Relaxed structures: amorphous Si50Y28Al22 oxide

A learned potential made each cell by melting and quenching, and DFT then relaxed it at 0 K.

A cell of the glass, with its volume free (Al8O63Si18Y10), relaxed in r2SCAN+rVV10:
99
Lattice="10.8355 0 0 0 10.8355 0 0 0 10.8355" pbc="T T T"
Si 2.55 6.714 0.064
O 4.787 9.556 0.202
O 9.617 1.094 0.405
Si 4.273 4.327 0.422
O 3.864 5.903 0.537
Y 10.239 5.563 0.596
O 9.212 7.541 0.843
O 6.591 6.92 0.87
Si 10.427 2.364 0.978
O 8.035 4.716 0.962
O 2.564 10.614 1.047
O 4.823 1.095 1.278
O 2.004 7.527 1.369
Si 4.15 10.434 1.357
O 0.107 9.979 1.639
Si 7.786 7.611 1.69
O 0.856 1.726 1.822
O 7.047 2.42 1.811
O 4.834 3.75 1.833
O 7.761 9.269 1.929
Si 1.319 0.119 1.984
O 9.593 3.197 2.125
Si 5.451 2.282 2.174
Si 8.012 3.654 2.217
Al 9.394 9.899 2.424
O 0.505 5.675 2.536
Si 1.655 6.744 2.773
O 4.409 9.839 2.874
O 7.966 6.923 3.118
O 8.874 0.513 3.18
O 3.041 6.185 3.397
O 1.831 0.276 3.542
Y 6.593 10.456 3.532
O 5.333 1.776 3.683
O 7.576 4.152 3.705
O 9.736 8.862 3.788
O 1.358 7.934 3.882
Y 1.421 2.463 4.017
O 3.159 3.674 4.243
O 5.332 5.494 4.242
Si 3.748 5.16 4.419
Al 8.34 7.629 4.676
Y 3.036 9.586 4.667
Al 9.076 1.032 4.827
Si 0.096 8.49 4.814
Si 6.778 5.029 4.873
O 10.206 2.431 4.959
O 7.223 8.978 5.03
O 7.32 0.86 5.147
O 7.747 6.132 5.551
O 10.022 7.387 5.581
O 0.989 9.524 5.677
Y 5.59 2.014 5.843
O 4.455 10.764 5.829
O 3.335 5.579 5.999
O 9.517 10.657 6.041
O 6.224 4.12 6.129
O 1.554 2.007 6.236
O 0.748 4.644 6.512
Al 10.746 3.059 6.576
Y 7.573 10.196 6.893
Si 2.058 5.464 7.044
O 9.069 3.934 7.216
O 4.022 2.773 7.305
Y 9.537 6.058 7.29
O 1.395 6.916 7.348
O 3.086 8.858 7.295
O 7.273 1.768 7.408
Y 0.324 10.832 7.424
Al 4.065 10.295 7.505
Si 2.582 2.097 7.573
O 8.238 7.943 7.63
O 10.035 1.849 7.651
O 5.531 7.038 7.775
Si 8.565 2.549 7.932
Y 5.026 4.903 7.9
O 2.73 0.527 7.988
Si 1.986 8.153 8.26
O 5.601 10.275 8.292
O 2.785 4.964 8.402
Si 6.925 7.362 8.477
O 1.514 2.754 8.581
O 0.667 9.029 8.657
O 9.106 10.646 8.964
O 7.379 5.883 9.077
O 10.065 6.464 9.337
O 8.397 2.478 9.551
O 2.735 7.683 9.625
O 7.069 8.492 9.66
Y 9.499 8.484 9.695
Al 1.738 3.937 9.848
Al 6.068 9.911 9.958
Si 8.496 0.909 10.059
O 5.527 4.448 10.192
O 7.131 0.3 10.579
O 1.448 5.576 10.553
O 3.112 3.385 10.746
Al 6.859 5.507 10.734
O 0.16 3.445 10.771

A cell of the glass, with its volume free (Al8O63Si18Y10), relaxed in r2SCAN+rVV10:
99
Lattice="10.8096 0 0 0 10.8096 0 0 0 10.8096" pbc="T T T"
O 2.313 10.266 0.236
O 4.367 1.204 0.308
O 6.798 2.245 0.65
O 4.533 3.833 0.696
Y 8.226 4.171 0.718
Si 5.173 2.428 0.948
Y 5.045 5.926 0.938
O 6.109 8.011 0.851
O 9.124 6.165 1.221
Si 10.256 1.385 1.338
O 9.657 8.817 1.391
O 6.573 10.52 1.525
O 0.54 0.303 1.847
O 10.154 2.938 1.818
Si 5.613 9.219 1.843
O 8.83 0.714 1.868
O 4.104 9.706 1.9
Si 9.919 7.329 2.017
O 3.374 6.76 2.058
Al 2.47 10.378 2.054
O 0.664 6.927 2.198
O 6.573 4.966 2.322
Al 7.142 1.214 2.549
O 5.326 1.955 2.595
Si 2.106 7.106 2.906
O 7.827 2.872 3.043
O 2.831 0.98 3.072
O 5.992 8.643 3.309
O 2.031 8.829 3.284
Al 9.617 3.351 3.533
O 9.197 7.587 3.475
Y 9.474 10.107 3.638
Si 7.002 4.222 3.691
Si 4.173 1.602 3.753
O 7.461 0.249 4.009
O 0.432 4.031 3.983
O 8.581 4.788 4.153
O 2 6.241 4.307
O 9.896 1.849 4.47
O 3.546 2.871 4.529
O 0.812 10.776 4.534
Al 8.487 6.512 4.645
O 6.768 6.525 4.682
Si 5.919 7.872 4.707
O 4.853 0.598 4.792
Si 1.497 9.38 4.787
Y 1.474 2.069 4.868
O 6.044 3.859 4.885
Si 1.045 5.126 5.008
O 0.208 8.453 5.089
O 4.399 7.614 5.166
Al 6.323 10.687 5.296
O 10.568 5.942 5.623
O 6.583 8.981 5.704
Si 9.325 1.425 5.955
O 2.549 9.212 5.953
O 9.183 10.61 5.986
O 7.882 2.172 6.143
O 8.807 7.551 6.114
O 1.679 4.217 6.188
Si 10.424 7.457 6.194
Y 4.554 3.607 6.459
Si 3.551 8.046 6.48
O 2.286 1.621 6.759
O 6.478 0.238 7.056
O 10.243 2.128 7.066
O 2.878 6.765 7.153
O 5.446 5.458 7.427
Si 7.109 1.668 7.494
Y 8.05 9.271 7.467
O 4.437 8.775 7.608
O 0.133 7.759 7.66
O 6.134 2.854 7.923
Al 1.577 4.075 8.016
Si 1.749 1.161 8.204
Al 3.955 5.889 8.249
O 3.27 4.293 8.326
Y 7.345 4.902 8.374
O 0.678 10.807 8.498
O 8.234 1.218 8.592
O 0.541 5.296 8.629
O 8.95 6.485 8.742
O 6.634 8.214 8.847
O 3.15 0.773 8.937
Al 9.926 2.233 8.885
O 1.026 2.566 8.865
Si 10.581 6.656 8.885
Si 5.049 8.396 9.061
O 8.908 3.596 9.473
O 4.351 6.998 9.602
O 8.801 9.495 9.61
O 4.771 9.736 9.953
O 0.091 7.518 10.189
Si 3.636 0.05 10.272
Y 0.186 9.675 10.285
O 6.904 5.499 10.37
O 10.01 1.231 10.523
Y 8.049 7.554 10.549
Y 7.806 0.338 10.591

A cell of the glass, with its volume free (Al8O63Si18Y10), relaxed in r2SCAN+rVV10:
99
Lattice="10.8643 0 0 0 10.8643 0 0 0 10.8643" pbc="T T T"
O 2.713 3.472 0.049
O 7.381 4.004 0.064
O 3.49 9.446 0.088
Y 2.819 7.541 0.509
O 1.012 0.779 1.031
Si 8.231 0.784 1.009
O 5.993 9.286 0.954
Al 2.496 10.643 0.961
O 9.515 5.238 1.121
O 9.781 8.496 1.141
Al 7.91 8.806 1.28
Si 6.356 3.951 1.361
O 5.204 5.07 1.355
O 5.57 2.492 1.499
Si 2.271 3.969 1.511
O 1.521 9.044 1.618
O 2.34 5.58 1.821
O 8.61 2.053 1.884
O 8.169 10.374 1.941
O 3.649 0.664 2.004
O 0.807 3.564 1.979
O 4.299 7.555 2.257
Si 5.513 8.632 2.33
Si 0.027 8.884 2.287
Si 4.375 1.992 2.475
O 3.34 3.309 2.599
O 7.029 7.824 2.603
Y 10.584 1.828 2.66
O 7.063 4.187 2.811
Y 10.648 5.377 2.881
O 10.612 10.263 3.132
Y 4.222 5.566 3.186
O 10.828 7.615 3.329
O 5.274 9.67 3.505
O 9.636 3.576 3.779
Si 8.139 4.109 4.039
O 4.81 1.9 4.054
Al 7.406 7.146 4.206
O 8.446 5.735 4.271
O 1.11 1.379 4.475
O 5.688 6.697 4.691
Al 0.266 10.744 4.725
Al 5.136 10.375 5.037
O 2.834 4.617 5.068
O 7.34 3.327 5.202
O 0.377 5.646 5.154
O 8.341 8.264 5.159
Al 6.06 2.191 5.307
O 1.144 9.316 5.269
O 3.367 7.953 5.433
O 9.593 0.263 5.549
Y 10.377 7.597 5.525
Y 2.697 2.331 5.562
O 3.46 10.675 5.58
O 6.401 0.526 5.687
Si 4.891 7.516 5.871
Si 1.57 5.017 6.039
Si 2.622 9.32 5.954
O 5.605 8.942 6.072
O 4.841 2.8 6.452
Y 7.628 9.698 6.699
O 1.192 3.595 6.774
Si 9.866 0.909 7.02
O 1.827 6.183 7.197
O 4.804 6.573 7.152
O 0.538 0.32 7.287
O 9.78 2.458 7.435
O 10.624 8.598 7.554
O 2.35 9.322 7.57
O 8.719 0.264 7.977
O 7.979 7.948 8
Si 0.831 9.727 8.031
Si 4.874 2.952 8.07
O 3.283 2.758 8.42
Al 0.079 3.382 8.458
O 5.34 4.438 8.543
Si 4.878 5.98 8.65
O 5.809 1.842 8.723
Si 1.799 6.016 8.833
O 6.103 9.508 8.76
Y 7.98 2.003 9.231
O 1.004 4.688 9.155
Si 6.886 8.153 9.177
O 0.943 2.036 9.404
O 3.393 6.071 9.357
O 8.917 5.935 9.539
O 5.863 6.909 9.505
O 0.567 9.988 9.599
O 9.568 3.493 9.736
O 1.195 7.212 9.738
Y 9.84 7.822 9.65
Si 2.529 2.31 9.8
O 3.132 0.92 10.28
Y 5.165 10.747 10.277
Al 0.214 0.663 10.373
O 7.851 8.35 10.464
O 9.389 0.763 10.641
Si 8.897 4.739 10.597
O 6.987 0.924 10.854

A cell of the glass, with its volume free (Al8O63Si18Y10), relaxed in r2SCAN+rVV10:
99
Lattice="10.7116 0 0 0 10.7116 0 0 0 10.7116" pbc="T T T"
O 6.479 7.612 0.027
Si 8.243 1.421 0.129
O 2.343 7.373 0.33
O 10.205 8.831 0.32
Al 6.98 9.442 0.264
O 1.38 2.244 0.634
Si 2.262 0.915 0.843
O 7.666 0.204 1.046
O 8.326 2.618 1.216
O 4.299 9.411 1.195
Al 1.839 3.822 1.275
O 3.469 4.636 1.335
O 0.728 5.326 1.27
O 1.469 10.275 1.41
Si 6.393 7.182 1.638
Si 0.143 9.358 1.699
Y 8.979 4.656 1.839
O 3.344 1.273 1.989
O 7.47 6.1 2.039
O 6.738 8.756 2.1
O 4.904 6.759 2.187
O 0.807 7.979 2.408
Y 3.179 8.303 2.491
Si 0.974 6.314 2.58
O 10.051 10.098 2.897
O 1.835 3.62 3.015
O 5.222 3.884 3.028
Al 4.163 5.256 2.974
Y 8.474 1.169 3.084
O 9.934 2.962 3.127
O 2.469 6.245 3.147
O 6.108 0.721 3.18
O 10.447 5.908 3.495
Al 6.125 9.723 3.472
Al 2.875 1.214 3.628
Al 5.534 2.337 3.658
Si 0.635 2.989 3.897
O 1.191 1.463 4.067
O 4.713 8.918 4.183
O 2.66 10.223 4.191
O 7.197 2.617 4.342
O 4.065 1.97 4.662
O 7.31 9.524 4.743
O 4.219 5.757 4.76
O 8.577 4.872 4.86
Y 0.463 10.255 4.948
Al 10.236 5.238 5.093
O 6.676 6.935 5.12
O 9.541 1.006 5.168
O 0.544 3.838 5.28
Si 3.66 9.461 5.334
Si 7.542 3.797 5.384
Si 5.526 5.928 5.694
Si 7.418 8.267 5.73
O 2.613 8.322 5.787
O 6.179 4.453 5.912
O 9.046 8.09 5.984
O 0.151 6.348 6.33
Y 2.619 6.229 6.437
O 4.361 10.408 6.452
O 1.581 0.638 6.566
Si 8.976 1.513 6.59
O 8.236 2.994 6.647
Y 3.533 1.876 6.764
O 4.89 6.394 7.117
O 8.087 0.386 7.208
Si 9.655 7.121 7.172
O 6.736 8.409 7.202
O 2.808 4.055 7.295
O 10.185 1.936 7.62
O 8.545 6.016 7.655
Si 0.78 0.984 7.944
Y 6.297 10.422 7.936
O 5.35 2.01 7.985
Si 1.796 3.773 8.523
O 10.141 7.903 8.484
O 1.8 2.123 8.572
O 0.399 4.547 8.576
O 2.22 6.744 8.551
O 0.39 10.317 8.608
Y 8.974 4.006 8.727
O 6.718 4.4 8.722
Y 6.539 6.663 8.679
Si 6.049 2.975 9.086
O 3.985 8.637 9.34
O 7.962 9.448 9.485
O 7.353 2.096 9.598
Al 9.69 9.815 9.561
Si 3.224 7.244 9.706
O 4.41 6.029 9.887
O 2.469 4.224 9.965
Y 0.316 6.559 9.983
O 5.667 10.405 10.049
O 3.049 0.342 10.221
O 9.585 0.86 10.192
O 4.967 3.359 10.251
O 9.249 5.256 10.443
Si 4.182 9.899 10.408
Si 3.977 4.584 10.526

A cell of the glass, with its volume free (Al8O63Si18Y10), relaxed in r2SCAN+rVV10:
99
Lattice="11.0111 0 0 0 11.0111 0 0 0 11.0111" pbc="T T T"
Al 6.552 8.886 0
O 5.707 7.402 0.298
Y 9.542 9.947 0.442
Al 8.885 4.508 0.503
O 7.108 4.357 0.643
O 1.908 3.859 0.762
O 9.805 3.147 1.023
O 3.366 1.64 1.092
Si 10.534 1.747 1.156
O 9.312 6.006 1.196
O 7.278 9.902 1.169
Si 2.228 2.626 1.739
O 10.071 8.509 1.76
O 9.53 0.708 1.985
O 0.864 1.853 2.085
Y 5.996 6.221 2.127
Si 10.266 6.953 2.085
O 0.811 6.597 2.215
O 7.496 2.176 2.735
Al 6.738 9.725 2.823
O 3.894 6.098 2.945
O 5.162 10.457 3.044
O 5.451 3.915 3.073
O 2.772 3.171 3.162
Si 8.578 1.035 3.299
O 7.722 4.899 3.329
O 6.643 7.983 3.272
Si 6.911 3.437 3.527
Al 3.88 4.47 3.555
O 9.633 6.721 3.65
O 7.85 10.703 3.721
Y 2.05 7.161 3.776
O 2.947 9.587 4.13
Si 8.789 5.555 4.383
Si 4.417 10.305 4.442
O 9.42 1.723 4.473
O 1.095 0.414 4.695
O 0.701 8.707 4.797
O 9.655 4.322 5.043
Y 1.968 2.241 5.117
O 7.087 3.171 5.123
Si 1.631 10.004 5.095
O 4.112 0.785 5.209
O 3.381 4.554 5.247
O 0.72 5.935 5.187
O 5.499 5.996 5.535
O 5.212 9.448 5.529
Y 6.672 7.937 5.551
O 8.235 6.325 5.678
Al 8.64 2.505 5.815
O 8.586 9.205 5.888
Si 11.008 4.741 6.002
O 3.108 7.195 6.026
Y 10.264 7.637 5.989
Si 3.969 5.822 6.11
O 0.617 3.319 6.237
O 2.237 9.917 6.621
O 8.103 0.941 6.659
Si 4.138 1.145 6.834
Si 8.903 10.519 6.789
Y 6.254 4.295 6.945
O 10.446 10.668 7.135
O 2.641 1.575 7.168
O 5.351 2.188 7.194
O 8.378 3.464 7.338
Al 2.544 8.336 7.254
O 10.505 5.479 7.364
O 4.232 5.386 7.625
O 0.932 7.884 7.739
O 4.688 10.891 7.772
O 6.742 7.64 7.997
O 9.48 7.962 8.122
O 8.006 10.071 8.2
Y 6.663 0.844 8.493
O 10.301 2.204 8.559
Si 7.993 8.442 8.597
Y 0.676 0.632 8.658
O 3.628 8.559 8.681
Si 9.04 3.114 8.802
Si 10.927 8.129 8.992
O 6.338 4.614 9.064
Al 10.9 5.361 9.084
Si 4.262 9.993 9.083
O 1.455 4.715 9.293
Y 5.049 6.348 9.419
O 7.8 2.393 9.644
O 2.789 2.549 9.741
O 9.428 4.462 9.707
O 11.007 9.57 9.678
O 5.693 9.899 9.826
O 3.336 0.033 9.95
O 10.922 6.868 9.952
O 8.079 8.497 10.204
O 5.333 1.947 10.259
Al 6.423 3.426 10.342
Si 2.535 4.115 10.277
Si 3.768 1.537 10.538
O 3.931 4.886 10.503
O 10.837 0.845 10.863

A cell of the glass, with its volume free (Al8O63Si18Y10), relaxed in r2SCAN+rVV10:
99
Lattice="10.8071 0 0 0 10.8071 0 0 0 10.8071" pbc="T T T"
Si 5.334 5.995 0
Si 4.135 9.356 0.197
Al 1.417 3.852 0.701
O 5.753 9.267 0.68
Y 10.533 9.734 0.735
O 6.502 5.265 0.946
O 1.622 5.577 0.932
O 0.755 7.854 0.918
Si 9.685 2.198 1.09
O 4.297 6.566 1.121
O 8.118 2.359 1.232
Si 7.909 6.148 1.221
O 5.082 2.276 1.346
O 10.662 3.429 1.406
O 7.574 7.721 1.598
O 3.352 9.034 1.584
O 2.646 3.093 1.678
O 10.199 0.857 2.016
Si 1.164 6.692 1.999
Si 6.433 8.783 2.138
Si 3.837 7.635 2.26
Si 3.904 2.505 2.489
Y 6.848 3.468 2.471
O 8.449 5.311 2.457
O 7.104 10.035 2.842
O 10.789 6.312 3.031
O 2.486 7.08 2.959
O 5.244 8.033 3.02
O 3.581 1.05 3.132
O 10.596 9.416 3.102
Si 10.447 0.173 3.506
O 4.732 3.482 3.509
O 8.855 3.298 3.737
Al 9.832 4.815 3.665
Al 7.486 0.198 4.209
O 0.857 0.876 4.298
O 6.977 1.836 4.406
O 9.215 0.343 4.547
Al 2.611 0.869 4.537
O 0.368 4.129 4.668
Y 10.144 7.716 4.716
O 7.632 7.753 4.853
Si 8.036 2.946 5.08
O 9.162 5.717 5.163
O 2.798 2.414 5.328
O 6.894 4.104 5.313
Al 1.859 3.862 5.434
O 3.057 5.128 5.569
O 6.877 10.19 5.642
O 3.029 10.479 5.721
Y 4.795 3.341 5.785
O 0.757 6.728 6.081
Si 7.591 8.797 6.065
O 9.043 2.763 6.327
Y 7.144 6.017 6.32
Al 2.488 6.577 6.406
O 0.629 9.902 6.375
Y 10.742 1.314 6.478
O 3.144 8.216 6.497
O 9.144 8.803 6.529
Y 4.913 10.029 6.837
O 5.608 1.531 6.947
Y 10.338 4.99 6.854
Si 2.12 9.453 6.965
O 1.089 3.461 7.115
O 6.603 8.24 7.247
O 5.341 5.084 7.282
Al 10.36 9.161 7.803
O 3.452 3.494 7.918
O 8.504 5.851 8.009
O 2.936 6.053 8.085
O 9.862 0.029 8.219
O 1.192 8.566 8.224
O 3.004 10.334 8.152
O 1.368 1.38 8.253
Si 4.11 4.941 8.309
Si 6.308 1.351 8.412
O 7.91 1.56 8.627
Si 1.98 2.936 8.55
O 6.047 10.542 8.677
O 0.053 6.039 8.91
O 9.342 8.183 9.099
Si 9.374 6.53 9.219
Si 2.33 0.42 9.395
Si 9.028 0.729 9.443
O 5.642 2.293 9.496
Y 7.103 8.828 9.526
O 1.393 3.846 9.745
O 2.922 1.955 9.766
Y 1.875 7.068 9.773
O 4.454 4.971 9.908
O 6.203 6.965 9.911
O 3.729 8.315 9.884
O 9.992 1.668 10.356
O 8.559 10.332 10.441
O 1.296 10.474 10.362
O 3.897 0.071 10.541
Al 4.478 1.774 10.611
O 8.858 6.177 10.724
